Sr2SnGaSi (Pm)

Sr2SnGaSi was derived from Sr2SnGe2 (Cmmm; itself a constructed crystal) by replacing 50% of the Ge by Si in an ordered pattern, then replacing Ge by Ga.

r2SCAN: meta-GGA DFT (our DFT code), gave the structure
HSE06: hybrid DFT (our DFT code), relaxed for itself
PBEsol: plane-wave DFT (our DFT code), relaxed for itself
RPA@r2SCAN: random-phase approximation (VASP), at the r2SCAN geometry

Computing times, on virtual CPUs of a shared AMD EPYC server
Method | k-points | One run
r2SCAN (our DFT code) | 10×8×5 | 1.9 min on 1 CPU
PBEsol (our DFT code) | 10×8×5 | 70 s on 1 CPU
r2SCAN+SOC (our DFT code) | 10×8×5 | 2.6 min on 2 CPUs
HSE06 (our DFT code) | 8×7×4 | 90 s on 4 CPUs
RPA@r2SCAN (VASP) | n/a | not given
One run is the wall time to compute the 5-atom cell from scratch, at fixed geometry with those k-points, plus any analysis of its bands, orbitals and charges, which differs between methods. The RPA's time for a cell covers about twenty starts of its program, on the primitive cell and several k-meshes, which count as one run.

The relaxed crystal lies within 0.1 Å of the higher symmetry Amm2. In a test of crystals so near a higher symmetry, about one in twenty had stopped over 1 meV per atom short of its minimum. The RPA's numerical error is about 5 meV per atom in a crystal with a clear gap and 15 in one without, or at times three times that, so it doesn't resolve smaller differences. HSE06 tends to make a metal's bands too wide and its moments too large, so a GGA is often nearer to measurement. The density of states is a broadened average over interpolated bands, and can be 20% or more from the value at the Fermi level itself.

Property | r2SCAN | HSE06 | PBEsol | RPA@r2SCAN
Formation energy (eV/atom) | −0.545 | −0.472 | −0.515 | −0.487
Volume per atom (Å³) | 27.79 | 27.97 | 26.80 | n/a
Bulk modulus (GPa) | n/a | 40 | 43 | n/a
Density of states at E_F (states/eV per atom) | 0.39 | 0.33 | 0.46 | n/a
Shear modulus (GPa) | n/a | 29 | 27 | n/a
Debye temperature from elasticity (K) | n/a | 272 | 261 | n/a
Highest phonon at Γ (cm⁻¹) | 347 | 350 | 340 | n/a

It has no band gap in r2SCAN. It has none in HSE06 either.

At 0 K, r2SCAN finds no imaginary vibration at the zone centre.

Monoclinic, Pm (No. 6), with a = 4.051 Å, b = 4.697 Å, c = 7.573 Å, β = 105.4°
Si 1b (0.706, 1/2, 0.411)
Ga 1b (0.295, 1/2, 0.591)
Sr 1a (0.875, 0, 0.751), 1a (0.126, 0, 0.251)
Sn 1b (0.498, 1/2, 0.996)